Relaxed surfaces of Nb2V5CrB4Be (P4/mcc)

Miller indices refer to the conventional cell with roughly a = 5.8 Å, c = 17.0 Å. A slab's termination, or an adsorbate's site, needn't be the most stable one. Unless it was free, the lattice is the bulk crystal's, which may come from another functional.

A (001) slab (16 B, 4 Be, 4 Cr, 8 Nb and 20 V atoms), relaxed in r2SCAN with the first 30 atoms held:
52
Lattice="5.8025 0 0 0 5.8025 0 0 0 31.726" pbc="T T F"
Nb 1.847 1.031 11.627
Nb 4.772 1.847 11.627
Nb 1.031 3.956 11.627
Nb 3.956 4.772 11.627
Cr 0 0 13.295
B 3.551 0.65 13.304
B 0.65 2.251 13.304
V 2.901 2.901 13.28
B 5.152 3.551 13.304
B 2.251 5.152 13.304
V 1.872 1.007 14.716
V 4.796 1.872 14.716
V 1.007 3.93 14.716
V 3.93 4.796 14.716
Be 0 0 15.863
Be 2.901 2.901 15.863
V 3.93 1.007 17.01
V 1.007 1.872 17.01
V 4.796 3.93 17.01
V 1.872 4.796 17.01
Cr 0 0 18.431
B 2.251 0.65 18.422
B 5.152 2.251 18.422
V 2.901 2.901 18.446
B 0.65 3.551 18.422
B 3.551 5.152 18.422
Nb 3.956 1.031 20.1
Nb 1.031 1.847 20.1
Nb 4.772 3.956 20.1
Nb 1.847 4.772 20.1
Be 2.901 2.901 7.512
V 1.824 1.012 8.568
V 4.791 1.824 8.568
V 1.012 3.978 8.568
V 3.978 4.791 8.568
Cr 0 0 9.935
B 3.534 0.65 9.936
B 0.65 2.269 9.936
V 2.901 2.901 9.938
B 5.153 3.534 9.936
B 2.269 5.153 9.936
Cr 0 0 21.799
B 2.251 0.633 21.796
B 5.169 2.251 21.796
V 2.901 2.901 21.771
B 0.633 3.552 21.796
B 3.552 5.169 21.796
V 3.939 1.054 23.16
V 1.054 1.863 23.16
V 4.748 3.939 23.16
V 1.863 4.748 23.16
Be 0 0 24.218

A (001) slab (16 B, 4 Be, 4 Cr, 8 Nb and 20 V atoms), relaxed in r2SCAN with the first 26 atoms held:
52
Lattice="5.8025 0 0 0 5.8025 0 0 0 30.5788" pbc="T T F"
Nb 1.847 1.031 11.627
Nb 4.772 1.847 11.627
Nb 1.031 3.956 11.627
Nb 3.956 4.772 11.627
Cr 0 0 13.295
B 3.551 0.65 13.304
B 0.65 2.251 13.304
V 2.901 2.901 13.28
B 5.152 3.551 13.304
B 2.251 5.152 13.304
V 1.872 1.007 14.716
V 4.796 1.872 14.716
V 1.007 3.93 14.716
V 3.93 4.796 14.716
Be 0 0 15.863
Be 2.901 2.901 15.863
V 3.93 1.007 17.01
V 1.007 1.872 17.01
V 4.796 3.93 17.01
V 1.872 4.796 17.01
Cr 0 0 18.431
B 2.251 0.65 18.422
B 5.152 2.251 18.422
V 2.901 2.901 18.446
B 0.65 3.551 18.422
B 3.551 5.152 18.422
Be 0 0 7.477
Be 2.901 2.901 7.488
V 1.847 1.027 8.56
V 4.776 1.847 8.56
V 1.027 3.956 8.56
V 3.956 4.776 8.56
Cr 0 0 9.94
B 3.544 0.644 9.943
B 0.644 2.258 9.943
V 2.901 2.901 9.94
B 5.158 3.544 9.943
B 2.258 5.158 9.943
Nb 3.955 1.03 20.098
Nb 1.03 1.847 20.098
Nb 4.772 3.955 20.098
Nb 1.847 4.772 20.098
Cr 0 0 21.805
B 2.261 0.642 21.795
B 5.161 2.261 21.795
V 2.901 2.901 21.788
B 0.642 3.542 21.795
B 3.542 5.161 21.795
V 3.964 1.029 23.145
V 1.029 1.839 23.145
V 4.774 3.964 23.145
V 1.839 4.774 23.145

A (103) slab (48 B, 12 Be, 12 Cr, 24 Nb and 60 V atoms), relaxed in r2SCAN:
156
Lattice="5.8025 0 0 0 24.2937 0 0 0 26.1858" pbc="T T F"
B 0.672 3.104 7.476
B 3.586 15.263 7.477
V 1.096 0.939 7.683
Nb 1.778 5.211 7.736
V 4.044 13.113 7.661
V 2.845 2.606 7.814
Nb 4.724 17.342 7.76
B 2.185 7.551 7.884
Cr 5.72 14.715 7.905
B 5.107 19.687 7.874
V 1.01 9.284 8.05
Be 2.895 10.949 8.079
V 3.969 21.448 8.085
Be 0.01 23.092 8.081
V 3.97 0.319 8.214
B 5.16 2.221 8.183
V 1.01 12.502 8.187
B 2.258 14.376 8.158
V 2.887 19.271 8.169
Nb 4.796 4.606 8.305
Cr 0.012 7.153 8.325
Nb 1.877 16.735 8.301
B 3.519 6.619 8.542
B 0.613 18.752 8.586
V 3.835 8.755 8.709
V 0.875 20.905 8.781
B 2.293 1.045 9.45
B 5.171 13.18 9.474
V 4.802 10.971 9.625
V 1.891 23.133 9.605
B 3.533 17.624 9.747
Cr 0.015 0.584 9.831
Nb 1.031 3.073 9.796
B 0.651 5.457 9.767
V 2.903 12.741 9.836
Nb 3.954 15.236 9.783
V 1.876 7.325 10.015
V 4.796 19.449 10.024
Be 5.793 8.827 10.114
V 1.873 10.306 10.145
Be 2.892 20.953 10.108
V 4.797 22.457 10.133
V 2.892 4.972 10.151
Cr 5.782 17.135 10.178
B 3.574 0.104 10.338
Nb 3.972 2.497 10.315
B 0.664 12.248 10.342
Nb 1.047 14.659 10.299
V 4.759 6.712 10.523
V 1.833 18.841 10.525
B 2.237 16.684 10.649
B 5.149 4.535 10.661
B 3.542 11.114 11.441
B 0.642 23.257 11.439
V 3.91 8.929 11.585
V 0.987 21.053 11.602
Nb 1.857 1.014 11.791
B 2.267 3.397 11.793
Nb 4.776 13.147 11.812
B 5.163 15.545 11.797
Cr 5.797 10.646 11.909
V 3.911 17.419 11.934
V 2.893 22.803 11.918
V 1.002 5.255 11.952
Be 2.907 6.765 12.109
Be 0.003 18.915 12.111
V 1.01 8.317 12.218
V 2.9 15.067 12.244
V 3.929 20.44 12.237
Cr 0.003 2.927 12.252
B 2.245 10.183 12.342
B 5.147 22.326 12.349
Nb 4.78 0.433 12.356
Nb 1.856 12.565 12.37
V 3.936 4.634 12.548
V 1.012 16.798 12.541
B 3.562 2.462 12.707
B 0.658 14.611 12.713
B 5.145 9.031 13.473
B 2.241 21.18 13.479
V 4.791 6.843 13.645
V 1.866 19.007 13.638
B 0.656 1.315 13.837
Nb 3.947 11.076 13.816
B 3.558 13.459 13.843
Nb 1.022 23.209 13.829
V 1.874 3.201 13.949
V 2.903 8.575 13.942
Cr 5.8 20.714 13.934
V 4.793 15.325 13.968
Be 5.8 4.726 14.075
Be 2.895 16.876 14.077
V 4.8 18.386 14.233
V 2.909 0.839 14.268
V 1.891 6.222 14.252
Cr 0.006 12.996 14.277
B 0.639 8.096 14.389
Nb 1.027 10.495 14.374
B 3.535 20.244 14.392
Nb 3.945 22.628 14.394
V 4.815 2.589 14.584
V 1.892 14.713 14.601
B 5.161 0.384 14.747
B 2.261 12.528 14.745
B 3.565 6.958 15.537
B 0.653 19.106 15.525
V 3.97 4.8 15.661
V 1.044 16.929 15.663
B 5.139 11.393 15.844
B 2.229 23.537 15.848
Nb 4.756 8.982 15.887
Nb 1.83 21.145 15.87
Cr 0.021 6.506 16.008
V 3.929 13.336 16.04
V 2.91 18.669 16.035
V 1.005 1.184 16.052
Be 2.911 2.688 16.077
Be 0.009 14.814 16.072
V 1.006 4.193 16.161
V 3.927 16.316 16.171
V 2.9 10.9 16.35
B 2.27 6.018 16.439
Nb 1.848 8.405 16.402
B 5.152 18.184 16.419
Nb 4.772 20.569 16.39
Cr 5.787 23.058 16.355
V 3.911 0.509 16.58
V 1 12.67 16.561
B 0.631 10.461 16.712
B 3.51 22.596 16.736
V 4.928 2.737 17.405
V 1.968 14.887 17.477
B 5.19 4.89 17.6
B 2.284 17.022 17.643
Nb 3.925 6.906 17.885
Cr 5.791 16.488 17.861
Nb 1.007 19.035 17.88
V 2.915 4.371 18.017
B 3.545 9.265 18.028
V 4.793 11.139 17.998
B 0.642 21.42 18.003
V 1.832 23.322 17.972
Be 5.792 0.55 18.105
V 1.834 2.194 18.101
Be 2.908 12.693 18.106
V 4.793 14.357 18.136
B 0.696 3.955 18.311
Cr 0.082 8.926 18.281
B 3.617 16.091 18.301
Nb 1.078 6.299 18.426
V 2.957 21.035 18.371
V 1.758 10.528 18.524
Nb 4.025 18.43 18.45
V 4.706 22.702 18.503
B 2.217 8.378 18.708
B 5.13 20.537 18.71

A (102) slab (48 B, 12 Be, 12 Cr, 24 Nb and 60 V atoms), relaxed in r2SCAN:
156
Lattice="5.8025 0 0 0 20.5388 0 0 0 29.1424" pbc="T T F"
Be 3.011 8.721 7.529
V 0.99 7.133 7.785
V 4.819 17.441 7.829
B 2.194 5.443 7.918
B 3.61 15.755 7.916
Nb 1.768 3.126 8.23
Nb 4.031 13.446 8.238
B 0.651 1.042 8.389
Cr 0.021 5.181 8.408
B 5.133 11.356 8.392
Cr 5.796 15.522 8.418
V 3.836 6.771 8.539
V 2.046 17.146 8.589
V 2.826 0.574 8.747
B 3.516 4.664 8.74
B 2.274 14.988 8.744
V 2.956 10.936 8.753
Nb 4.783 2.662 8.909
Nb 1.011 12.973 8.91
V 4.801 9.194 8.977
V 0.951 19.451 9.015
B 5.112 0.314 9.266
B 0.669 10.629 9.268
V 1.895 8.637 9.585
V 3.921 18.883 9.627
Be 0.002 7.166 9.868
Be 0.013 17.437 9.89
V 1.876 5.663 10.058
V 3.919 15.966 10.064
B 0.639 3.786 10.17
B 5.157 14.081 10.18
V 2.881 3.391 10.649
Nb 1.01 1.454 10.664
V 4.753 5.171 10.672
B 3.533 9.701 10.695
Nb 4.783 11.745 10.671
V 2.915 13.679 10.653
V 1.049 15.453 10.686
B 2.264 19.955 10.697
B 5.138 3.061 11.232
Cr 0.004 9.319 11.223
B 0.659 13.349 11.238
Cr 5.801 19.572 11.235
Nb 3.946 1.002 11.275
V 3.916 7.569 11.271
Nb 1.842 11.283 11.283
V 1.897 17.829 11.283
B 2.243 8.955 11.758
B 3.559 19.213 11.774
V 1.02 7.085 12.015
V 4.79 17.342 12.037
Be 2.907 5.551 12.21
Be 2.898 15.818 12.225
V 0.99 4.029 12.353
V 4.808 14.304 12.368
B 2.252 2.182 12.566
B 3.545 12.457 12.575
Nb 3.949 10.12 13.019
Nb 1.851 20.386 13.017
Cr 5.794 1.81 13.102
V 3.925 3.545 13.063
B 5.148 8.045 13.094
Cr 0.003 12.08 13.106
V 1.874 13.817 13.075
B 0.657 18.311 13.103
B 3.548 1.444 13.632
V 2.903 7.697 13.648
B 2.251 11.716 13.643
V 4.795 5.93 13.695
Nb 1.03 9.66 13.694
V 1.01 16.197 13.709
V 2.901 17.964 13.657
Nb 4.772 19.928 13.695
B 0.649 7.312 14.178
B 5.155 17.58 14.188
V 1.876 5.436 14.398
V 3.927 15.704 14.409
Be 5.797 3.93 14.566
Be 0.006 14.197 14.577
V 1.875 2.424 14.734
V 3.926 12.692 14.744
B 0.648 0.548 14.954
B 5.154 10.816 14.965
V 4.792 1.931 15.433
Nb 4.773 8.468 15.448
V 1.008 12.197 15.448
Nb 1.03 18.739 15.448
V 2.902 0.164 15.485
B 3.551 6.412 15.499
V 2.9 10.431 15.495
B 2.255 16.684 15.51
Cr 5.8 6.047 16.036
B 0.654 10.083 16.048
Cr 0.008 16.318 16.04
B 5.145 20.356 16.039
V 3.928 4.311 16.068
Nb 1.853 8.008 16.123
V 1.877 14.583 16.079
Nb 3.952 18.28 16.125
B 2.257 5.671 16.568
B 3.551 15.946 16.577
V 0.995 3.824 16.775
V 4.813 14.099 16.789
Be 2.904 2.31 16.917
Be 2.895 12.577 16.933
V 1.013 0.785 17.106
V 4.782 11.042 17.127
B 3.559 9.173 17.385
B 2.244 19.453 17.368
V 3.905 0.299 17.86
B 5.144 4.779 17.904
Nb 3.96 6.844 17.86
Cr 5.799 8.808 17.919
V 1.886 10.559 17.872
B 0.665 15.067 17.911
Nb 1.856 17.126 17.868
Cr 0.002 19.094 17.907
B 2.269 8.427 18.447
B 3.538 18.712 18.445
V 4.753 2.675 18.457
V 2.888 4.449 18.489
Nb 1.02 6.383 18.471
V 1.05 12.957 18.47
V 2.922 14.737 18.493
Nb 4.792 16.674 18.478
B 0.646 4.047 18.962
B 5.164 14.342 18.973
V 1.884 2.162 19.079
V 3.927 12.464 19.084
Be 5.79 0.691 19.252
Be 5.801 10.962 19.275
V 1.881 19.783 19.515
V 3.907 9.491 19.558
B 5.134 7.499 19.874
B 0.69 17.814 19.876
V 4.851 19.215 20.128
Nb 4.791 5.155 20.232
V 1.002 8.934 20.165
Nb 1.019 15.466 20.233
B 3.529 3.14 20.399
V 2.846 7.192 20.389
B 2.286 13.464 20.402
V 2.977 17.554 20.396
V 3.756 0.982 20.553
V 1.966 11.357 20.604
Cr 0.007 2.605 20.724
Cr 5.782 12.947 20.735
B 0.669 6.772 20.751
B 5.152 17.086 20.753
Nb 1.772 4.682 20.904
Nb 4.035 15.001 20.912
B 2.193 2.373 21.227
B 3.608 12.685 21.225
V 0.983 0.687 21.313
V 4.813 10.995 21.357
Be 2.792 9.407 21.613

A (100) slab (32 B, 8 Be, 8 Cr, 16 Nb and 40 V atoms), relaxed in r2SCAN:
104
Lattice="5.8025 0 0 0 16.946 0 0 0 26.3849" pbc="T T F"
V 3.047 10.308 7.456
Be 2.901 12.71 7.524
V 2.756 15.111 7.456
B 5.161 10.039 8.13
B 0.642 15.38 8.13
B 0.581 1.85 8.276
B 5.222 6.623 8.276
Nb 4.826 0.075 8.378
Nb 0.976 8.398 8.378
V 0.987 11.421 8.471
V 4.816 13.998 8.471
V 4.821 3.153 8.61
V 0.981 5.32 8.61
Nb 1.885 0.115 9.145
Nb 3.917 8.358 9.145
V 3.93 11.487 9.261
V 1.872 13.932 9.261
V 1.893 3.154 9.387
V 3.91 5.319 9.387
B 2.261 10.047 9.573
B 3.541 15.372 9.573
B 3.59 1.723 9.696
B 2.212 6.75 9.696
Be 0 12.71 10.232
Cr 0.027 10.037 10.259
Cr 5.775 15.382 10.259
Cr 5.786 1.705 10.372
Be 0 4.237 10.426
Cr 0.017 6.768 10.372
B 3.574 10.076 10.887
B 2.228 15.343 10.887
B 2.247 1.697 10.962
B 3.556 6.776 10.962
V 1.891 11.52 11.225
V 3.911 13.899 11.225
Nb 3.944 0.042 11.313
Nb 1.858 8.431 11.313
V 3.91 3.114 11.374
V 1.892 5.359 11.374
Nb 1.034 0.019 12.124
Nb 4.769 8.454 12.124
V 4.795 11.55 12.102
V 1.007 13.869 12.102
V 1.017 3.089 12.249
V 4.785 5.384 12.249
B 0.654 10.128 12.496
B 5.148 15.291 12.496
B 5.149 1.679 12.59
B 0.653 6.794 12.59
V 2.902 10.128 13.146
Be 2.901 12.71 13.097
V 2.9 15.291 13.146
V 2.902 1.655 13.239
V 2.9 6.818 13.239
Be 2.901 4.237 13.288
B 5.149 10.152 13.795
B 0.653 15.267 13.795
B 0.654 1.655 13.889
B 5.148 6.818 13.889
V 1.017 11.562 14.136
V 4.785 13.857 14.136
V 4.795 3.077 14.283
V 1.007 5.396 14.283
Nb 1.034 8.492 14.261
Nb 4.769 16.927 14.261
V 3.91 11.587 15.01
V 1.892 13.832 15.01
Nb 3.944 8.515 15.072
Nb 1.858 16.904 15.072
V 1.891 3.047 15.16
V 3.911 5.426 15.16
B 2.247 10.17 15.423
B 3.556 15.249 15.423
B 3.574 1.603 15.498
B 2.228 6.87 15.498
Cr 5.786 10.178 16.013
Be 0 12.71 15.959
Cr 0.017 15.241 16.013
Cr 0.027 1.564 16.126
Cr 5.775 6.909 16.126
Be 0 4.237 16.153
B 3.59 10.196 16.689
B 2.212 15.223 16.689
B 2.261 1.574 16.812
B 3.541 6.899 16.812
V 1.893 11.627 16.998
V 3.91 13.792 16.998
V 3.93 3.014 17.124
V 1.872 5.459 17.124
Nb 1.885 8.588 17.24
Nb 3.917 16.831 17.24
V 4.821 11.626 17.775
V 0.981 13.793 17.775
V 0.987 2.948 17.914
V 4.816 5.525 17.914
Nb 4.826 8.548 18.007
Nb 0.976 16.871 18.007
B 0.581 10.323 18.109
B 5.222 15.096 18.109
B 5.161 1.566 18.255
B 0.642 6.907 18.255
V 3.047 1.835 18.929
Be 2.901 4.237 18.861
V 2.756 6.638 18.929
